Relaxed point defects in HgGa4P4Se (R3m)

Each is one defect in a periodic cell, named by the atoms that it adds and removes. Nearby atoms may have rearranged, and its site needn't be the most stable one. Unless it was free, the lattice is the bulk crystal's, which may come from another functional.

Cu in place of one Hg atom (CuGa28Hg6P28Se7, charge -1), relaxed in r2SCAN:
70
Lattice="-7.8072 -6.7612 0 1.9518 -10.1418 0 0 -2.2537 16.424" pbc="T T T"
P -5.862 -16.887 2.16
P -3.916 -13.514 2.437
P -5.86 -10.12 2.428
P -1.956 -10.134 2.432
P -0.002 -6.756 2.432
P -3.912 -6.744 2.428
P -1.953 -3.36 2.435
Ga -5.853 -14.721 3.127
Ga 0.071 -11.218 3.121
Ga -5.92 -7.835 3.116
Ga -3.904 -11.26 3.178
Ga -1.952 -7.881 3.177
Ga -3.899 -4.496 3.182
Ga 0.006 -4.502 3.174
P -5.862 -14.65 5.526
P 0.008 -11.245 5.521
P -5.873 -7.868 5.521
P -3.91 -11.256 5.556
P -1.957 -7.874 5.559
P -3.91 -4.488 5.562
P -0.003 -4.499 5.556
Ga -3.907 -15.771 6.319
Ga -5.852 -12.401 6.312
Ga -1.934 -12.373 6.313
Ga -3.913 -9.001 6.309
Ga 0.009 -9.008 6.324
Ga -1.952 -5.624 6.325
Ga 0.002 -2.24 6.315
P -3.91 -15.765 8.694
P -5.86 -12.386 8.688
P -1.949 -12.385 8.688
P -3.911 -9.007 8.688
P -0.003 -9.004 8.698
P -1.96 -5.628 8.699
P -0.004 -2.245 8.689
Ga -5.851 -16.901 9.475
Ga -3.897 -13.513 9.463
Ga -5.854 -10.135 9.471
Ga -1.947 -10.138 9.47
Ga -3.907 -6.761 9.473
Ga 0.004 -6.751 9.471
Ga -1.945 -3.376 9.472
P -5.856 -16.903 11.845
P -3.905 -13.513 11.83
P -5.863 -10.135 11.843
P -1.948 -10.134 11.842
P -3.917 -6.757 11.844
P -0.001 -6.747 11.842
P -1.951 -3.367 11.843
Ga -5.849 -14.649 12.595
Ga -1.945 -14.644 12.599
Ga -3.897 -11.264 12.599
Ga 0.006 -11.262 12.646
Ga -1.95 -7.881 12.592
Ga 0.004 -4.504 12.648
Ga -5.852 -7.888 12.653
Se -1.975 -14.681 14.995
Se -5.869 -14.621 14.992
Se -3.876 -11.216 14.995
Se -1.908 -7.859 14.99
Se 0.111 -11.38 15.054
Se -6.008 -7.976 15.061
Se 0.019 -4.32 15.057
Hg -3.933 -15.854 16.419
Hg -5.878 -12.352 16.404
Hg -1.951 -12.399 16.412
Cu 1.935 -12.382 16.351
Hg 0.01 -9.141 16.413
Hg -3.917 -8.887 16.408
Hg -1.857 -5.569 16.417

Cu in place of one Hg atom (CuGa28Hg6P28Se7, charge +1), loosely relaxed in r2SCAN:
70
Lattice="-7.8072 -6.7612 0 1.9518 -10.1418 0 0 -2.2537 16.424" pbc="T T T"
Hg -5.63 -10.052 0.014
Hg -2.051 -10.032 0.03
Hg -3.673 -6.448 0.012
Hg -2.4 -3.249 0.163
P -5.857 -17.051 2.103
P -3.903 -13.592 2.433
P -1.958 -10.195 2.449
P -3.901 -6.806 2.421
P -0.013 -6.816 2.42
P -5.801 -10.242 2.465
P -2.014 -3.479 2.543
Ga -5.858 -14.728 3.091
Ga 0.029 -11.326 3.126
Ga -5.866 -7.965 3.085
Ga -3.879 -11.348 3.23
Ga -1.955 -7.94 3.192
Ga 0.02 -4.561 3.165
Ga -3.937 -4.599 3.267
P -5.868 -14.719 5.494
P 0.015 -11.289 5.511
P -5.874 -7.904 5.486
P 0 -4.545 5.539
P -3.885 -11.307 5.577
P -1.953 -7.907 5.555
P -3.932 -4.546 5.609
Ga -3.924 -15.824 6.321
Ga -5.845 -12.446 6.268
Ga -1.922 -12.424 6.316
Ga 0.002 -9.054 6.299
Ga -3.912 -9.035 6.279
Ga -1.949 -5.66 6.318
Ga 0.012 -2.285 6.283
P -5.85 -12.415 8.65
P -3.919 -15.79 8.686
P -1.938 -12.393 8.687
P -3.901 -9.018 8.658
P 0.009 -9.029 8.671
P -1.952 -5.64 8.692
P 0.007 -2.256 8.667
Ga -3.891 -13.533 9.42
Ga -5.842 -10.155 9.401
Ga -1.939 -10.14 9.442
Ga -3.906 -6.773 9.431
Ga 0.016 -6.776 9.402
Ga -1.933 -3.383 9.434
Ga -5.85 -16.914 9.46
P -5.849 -16.877 11.836
P -3.885 -13.51 11.795
P -5.823 -10.113 11.811
P -1.938 -10.121 11.822
P -3.91 -6.761 11.808
P 0.011 -6.78 11.794
P -1.963 -3.338 11.844
Ga 0.016 -4.5 12.21
Ga -1.942 -14.669 12.552
Ga -5.811 -14.624 12.585
Ga -3.865 -11.278 12.561
Ga 0.025 -11.21 12.621
Ga -1.964 -7.874 12.567
Ga -5.859 -7.848 12.61
Se -2.106 -14.556 14.95
Se -5.905 -14.511 14.992
Se 0.045 -11.302 15.029
Se -3.866 -11.041 14.955
Se -5.885 -7.954 15.019
Se -1.772 -7.589 14.957
Cu -5.829 -18.733 16.284
Se -0.087 -4.074 16.284
Hg -4.031 -15.839 16.411
Hg -0.022 -9.063 16.415
